Relaxed point defects in SbBiO3 (P21/c)

Each is one defect in a periodic cell, named by the atoms that it adds and removes. Nearby atoms may have rearranged, and its site needn't be the most stable one. Unless it was free, the lattice is the bulk crystal's, which may come from another functional.

Sn in place of one Sb atom (Bi16O48Sb15Sn, charge +1), loosely relaxed in r2SCAN:
80
Lattice="-0.0226 0 11.1366 -10.0939 0 5.5019 0 -12.5764 0" pbc="T T T"
O -0.651 -0.532 0.849
Sb -0.384 -4.466 1.77
Bi -2.401 -1.44 1.816
O -3.117 -11.749 1.884
O -3.489 -9.209 2.813
O -1.549 -3.26 2.802
O -5.695 -5.619 3.593
O -0.732 -5.551 3.578
Sb -4.733 -7.856 3.683
O -1.659 -0.657 3.682
Bi -2.503 -10.894 3.845
Sb -0.037 -7.471 3.776
Bi -7.371 -4.593 4.453
Sb -5.181 -1.506 4.547
O -8.381 -6.973 4.605
Bi -2.501 -4.668 4.583
O -4.285 -11.925 4.672
O -3.287 -6.996 4.698
Sb -0.293 -1.614 4.756
O -6.304 -2.997 5.453
O -8.851 -9.551 5.574
O -3.619 -9.603 5.592
O -1.604 -2.947 5.572
Sn -9.683 -11.229 6.404
Sb -4.77 -11.086 6.436
Bi -7.742 -7.821 6.43
O -6.821 -5.585 6.392
O -1.773 -5.554 6.44
O -5.504 -0.764 6.394
O -0.718 -0.734 6.52
Bi -2.693 -7.934 6.623
O -8.033 -12.019 7.157
Bi -7.273 -1.652 7.246
Sb -5.267 -4.814 7.355
Sb -0.284 -4.726 7.431
Bi -2.47 -1.614 7.396
O -3.272 -11.849 7.475
O -9.465 -7.162 7.456
O -4.446 -7.01 7.459
O -9.985 -10.419 8.2
O -6.322 -3.337 8.288
O -3.609 -9.217 8.406
O -1.381 -3.271 8.387
Bi -8.005 -11.048 9.141
O -5.678 -5.633 9.157
O -0.724 -5.621 9.185
O -6.749 -0.638 9.17
Sb -4.807 -7.806 9.286
O -1.872 -0.765 9.348
Bi -2.66 -10.935 9.363
Bi -7.354 -4.59 10.046
Bi -2.412 -4.644 10.102
O -8.47 -6.95 10.154
O -3.313 -6.936 10.239
Sb -0.286 -1.515 10.192
Sb -5.259 -1.436 10.197
O -4.38 -11.835 10.31
O -9.279 -12.179 10.411
O -8.789 -9.629 11.019
O -6.45 -2.881 11.045
O -3.569 -9.564 11.168
O -1.303 -2.988 11.226
O -6.765 -5.581 11.916
Sb -9.803 -11.08 12.027
Bi -7.801 -7.923 12.012
O -1.785 -5.507 11.999
O -5.622 -0.65 12.024
Sb -4.713 -10.958 12.099
Bi -2.638 -7.848 12.138
Sb -5.295 -4.775 12.941
Bi -7.38 -1.573 12.858
O -8.263 -11.808 12.997
O -9.477 -6.958 12.973
O -4.377 -6.963 13.047
O -6.487 -3.346 13.807
O -8.676 -9.23 13.868
Sb -9.884 -7.837 14.743
O -6.761 -0.702 14.796
Bi -7.762 -10.926 14.903
O -9.595 -11.83 15.598

Sn in place of one Sb atom (Bi32O96Sb31Sn, charge -1), relaxed in r2SCAN:
160
Lattice="-10.1052 0 11.0702 10.0601 0 11.203 -10.0826 12.5764 -0.0664" pbc="T T T"
Bi -7.456 11.027 1.732
Sb -5.32 7.858 1.828
O -4.37 5.623 1.911
O -6.495 9.26 2.715
O -3.627 3.319 2.78
O -5.722 6.966 3.595
O -11.855 11.839 3.58
O -6.773 11.85 3.636
Bi -2.651 1.595 3.743
Sb -4.785 4.742 3.671
Bi -7.431 7.907 4.499
Bi -2.368 7.897 4.514
Sb -10.354 11.049 4.567
Sb -5.295 11.015 4.61
O -4.373 0.664 4.689
O 0.645 0.683 4.732
O -8.361 5.571 4.653
O -3.306 5.571 4.668
O -11.506 9.611 5.458
O -6.469 9.605 5.498
O -3.605 2.962 5.57
O 1.389 2.982 5.62
O -10.769 11.904 6.348
Sb -4.788 1.551 6.448
O -6.786 7 6.394
O -1.733 6.996 6.411
O -5.712 11.895 6.38
Sb 0.236 1.557 6.497
Bi -7.735 4.669 6.561
Bi -2.667 4.665 6.564
Bi -12.472 10.953 7.247
Bi -7.429 10.958 7.279
Bi -2.397 10.954 7.321
Sb -10.347 7.814 7.373
Sb -5.307 7.83 7.383
Sb -0.263 7.829 7.413
O -3.322 0.712 7.462
O 1.716 0.717 7.493
O -9.446 5.606 7.458
O -4.377 5.618 7.468
O 0.659 5.617 7.517
O -11.519 9.248 8.244
O -8.696 3.309 8.316
O -1.442 9.239 8.288
O -6.473 9.255 8.272
O -3.62 3.33 8.361
O 1.408 3.328 8.408
O -10.776 6.966 9.144
O -16.881 11.855 9.123
O -11.837 11.858 9.145
Sb -4.794 4.751 9.242
O -5.717 6.963 9.156
O -0.677 6.963 9.19
O -6.799 11.862 9.172
O -1.782 11.854 9.222
Sb -9.835 4.712 9.255
Sb 0.238 4.75 9.288
Bi -7.828 1.606 9.412
Bi -2.682 1.615 9.354
Bi 2.357 1.615 9.388
Bi -12.484 7.896 10.041
Bi -7.436 7.896 10.063
Bi -2.376 7.936 10.097
Bi 2.646 7.919 10.134
Sb -15.408 11.029 10.119
Sb -10.361 11.029 10.14
O -9.571 0.689 10.207
O -13.409 5.567 10.177
O -8.349 5.606 10.177
O -3.322 5.578 10.244
Sb -5.322 11.037 10.173
Sb -0.248 11.126 10.228
O -4.39 0.67 10.26
O 0.648 0.67 10.297
O 5.67 0.668 10.326
O 1.712 5.577 10.287
O -16.582 9.62 11.001
O -11.529 9.615 11.027
O -3.636 2.965 11.145
O -8.77 3.054 11.062
O -6.489 9.62 11.059
O -1.416 9.615 11.088
O 1.405 2.962 11.186
O 6.404 2.964 11.207
O -11.828 6.995 11.928
O -15.826 11.92 11.883
O -10.774 11.906 11.912
O -5.755 11.914 11.938
Sb -4.808 1.542 12.027
O -6.78 7.012 11.952
O -1.743 7 11.988
O 3.279 7.006 12.029
O -0.711 11.882 12.026
Sb 0.234 1.543 12.069
Sb 5.238 1.539 12.098
Sn -10.006 1.606 12.114
Bi -12.771 4.644 12.075
Bi -7.705 4.636 12.066
Bi -2.682 4.676 12.135
Bi 2.359 4.673 12.175
Bi -12.477 10.951 12.819
Sb -10.343 7.818 12.913
Bi -2.41 10.921 12.868
Bi -7.449 10.953 12.852
O -8.356 0.721 13.03
O -3.335 0.711 13.03
O -9.395 5.63 13.001
O -4.384 5.627 13.049
Sb -5.312 7.838 12.953
Sb -0.272 7.824 12.993
O 1.704 0.711 13.069
O 6.689 0.68 13.098
O 0.648 5.612 13.081
O -11.514 9.248 13.803
O -6.484 9.255 13.842
O -3.643 3.328 13.93
O -8.537 3.394 13.927
O -1.443 9.236 13.881
O 1.402 3.324 13.967
O -10.76 6.958 14.687
O -5.728 6.968 14.729
O -11.841 11.86 14.712
O -6.804 11.863 14.744
Sb -9.809 4.732 14.759
Sb -4.808 4.753 14.819
O -0.69 6.949 14.767
Bi -7.713 1.589 14.876
Bi -2.693 1.617 14.923
Sb 0.23 4.741 14.855
Bi 2.345 1.613 14.966
Bi -7.441 7.909 15.639
Bi -2.398 7.901 15.672
Sb -10.366 11.032 15.714
Sb -5.323 11.044 15.747
O -4.396 0.661 15.832
O -8.389 5.606 15.808
O -3.329 5.573 15.819
O 0.637 0.666 15.87
O -11.533 9.608 16.587
O -6.492 9.62 16.631
O -3.65 2.959 16.714
O 1.387 2.961 16.747
O -6.803 7.008 17.534
O -10.789 11.9 17.486
O -5.743 11.915 17.518
Sb -4.816 1.538 17.604
Sb 0.224 1.541 17.648
O -1.764 6.997 17.568
Bi -7.742 4.67 17.677
Bi -2.699 4.668 17.718
Bi -7.455 10.981 18.428
Sb -5.333 7.84 18.534
O -3.341 0.713 18.6
O 1.692 0.712 18.641
O -4.407 5.621 18.617
O -6.504 9.258 19.415
O -3.659 3.324 19.497
O -5.749 6.967 20.303
Sb -4.826 4.74 20.388
Bi -2.706 1.608 20.508

Sn in place of one Sb atom (Bi32O96Sb31Sn, atomic moments summing to 0.7 μB), relaxed in r2SCAN:
160
Lattice="-10.1052 0 11.0702 10.0601 0 11.203 -10.0826 12.5764 -0.0664" pbc="T T T"
Bi -7.41 10.962 1.733
Sb -5.294 7.825 1.819
O -4.376 5.614 1.909
O -6.446 9.247 2.717
O -3.619 3.326 2.798
O -5.712 6.95 3.592
O -11.808 11.87 3.572
O -6.761 11.85 3.631
Sb -4.794 4.745 3.682
Bi -2.668 1.628 3.798
Bi -7.419 7.906 4.497
Bi -2.39 7.904 4.529
O -8.361 5.578 4.639
Sb -10.339 11.033 4.578
Sb -5.286 11.023 4.621
O -4.378 0.669 4.687
O 0.668 0.661 4.743
O -3.32 5.574 4.681
O -11.519 9.616 5.454
O -6.462 9.606 5.503
O -3.631 2.962 5.58
O 1.392 2.968 5.617
O -10.762 11.901 6.349
O -6.788 6.998 6.392
O -1.75 7.004 6.427
O -5.71 11.899 6.389
Sb -4.801 1.538 6.461
Sb 0.239 1.54 6.506
Bi -7.734 4.672 6.537
Bi -2.682 4.674 6.577
Bi -12.476 10.957 7.248
Bi -7.428 10.959 7.286
Bi -2.398 10.958 7.293
O -9.444 5.615 7.435
Sb -10.354 7.826 7.353
Sb -5.315 7.829 7.391
Sb -0.273 7.834 7.42
O -3.324 0.714 7.459
O 1.722 0.716 7.499
O -4.392 5.618 7.478
O 0.649 5.621 7.51
O -11.523 9.251 8.238
O -8.709 3.313 8.301
O -6.485 9.247 8.28
O -1.439 9.261 8.304
O -3.639 3.327 8.364
O 1.402 3.328 8.398
O -10.779 6.962 9.124
O -16.875 11.866 9.097
O -11.838 11.861 9.143
Sb -9.874 4.728 9.207
O -5.733 6.956 9.163
O -0.687 6.971 9.197
O -6.793 11.861 9.183
O -1.77 11.863 9.188
Bi -7.766 1.6 9.294
Sb -4.808 4.749 9.253
Sb 0.234 4.75 9.283
Bi -2.688 1.618 9.355
Bi 2.356 1.62 9.392
Bi -12.483 7.909 10.028
O -9.474 0.633 10.122
Bi -7.445 7.893 10.068
Bi -2.391 7.925 10.107
Bi 2.646 7.908 10.132
Sb -15.402 11.036 10.104
Sb -10.358 11.033 10.136
O -13.414 5.578 10.179
O -8.393 5.566 10.197
O -3.33 5.584 10.245
Sb -5.317 11.026 10.175
Sb -0.278 11.064 10.174
O -4.4 0.675 10.257
O 0.645 0.672 10.291
O 5.697 0.667 10.328
O 1.711 5.578 10.278
O -16.567 9.615 10.989
O -11.524 9.613 11.024
O -8.846 3.008 11.074
O -3.644 2.966 11.146
O -6.487 9.605 11.061
O -1.446 9.654 11.099
O 1.395 2.965 11.177
O 6.444 2.966 11.211
O -11.844 7.001 11.924
O -15.816 11.907 11.877
O -10.775 11.905 11.909
Sn -9.834 1.433 11.992
Sb -4.816 1.545 12.03
O -6.813 6.979 11.959
O -1.753 7.016 11.995
O 3.284 7.003 12.028
O -5.721 11.896 11.95
O -0.717 11.962 11.96
Sb 0.228 1.543 12.063
Sb 5.284 1.544 12.097
Bi -7.79 4.635 12.086
Bi -12.77 4.676 12.071
Bi -2.694 4.675 12.137
Bi 2.35 4.673 12.172
Bi -12.487 10.958 12.81
Bi -7.44 10.955 12.846
Sb -10.369 7.825 12.925
Sb -5.335 7.816 12.947
Bi -2.41 10.968 12.891
O -3.339 0.714 13.026
O -9.461 5.606 13.018
O -4.405 5.614 13.042
Sb -0.275 7.837 12.994
O -8.338 0.654 13.053
O 1.71 0.715 13.053
O 6.775 0.728 13.09
O 0.64 5.622 13.075
O -11.537 9.248 13.806
O -6.5 9.241 13.839
O -8.751 3.276 13.886
O -3.65 3.325 13.928
O -1.444 9.262 13.874
O 1.389 3.328 13.956
O -10.788 6.956 14.698
O -5.743 6.953 14.726
O -11.849 11.859 14.706
O -6.805 11.859 14.742
Sb -9.873 4.732 14.791
Sb -4.822 4.743 14.814
Sb 0.223 4.749 14.845
O -0.697 6.965 14.762
Bi -7.735 1.607 14.9
Bi -2.699 1.616 14.92
Bi 2.342 1.619 14.949
Bi -7.452 7.897 15.628
Bi -2.41 7.906 15.664
Sb -10.369 11.031 15.697
Sb -5.328 11.026 15.733
O -4.404 0.667 15.831
O 0.628 0.672 15.843
O -8.378 5.556 15.768
O -3.346 5.576 15.81
O -11.534 9.611 16.588
O -6.496 9.608 16.62
O -3.659 2.964 16.71
O 1.376 2.967 16.728
O -6.813 6.997 17.525
O -10.785 11.904 17.469
O -5.737 11.897 17.506
Sb -4.826 1.544 17.599
Sb 0.217 1.543 17.616
O -1.774 7.003 17.557
Bi -7.748 4.668 17.675
Bi -2.706 4.673 17.704
Bi -7.45 10.952 18.407
Sb -5.335 7.825 18.521
O -3.344 0.717 18.59
O 1.722 0.722 18.583
O -4.415 5.616 18.613
O -6.503 9.248 19.407
O -3.663 3.326 19.496
O -5.752 6.957 20.295
Sb -4.829 4.746 20.387
Bi -2.704 1.616 20.484
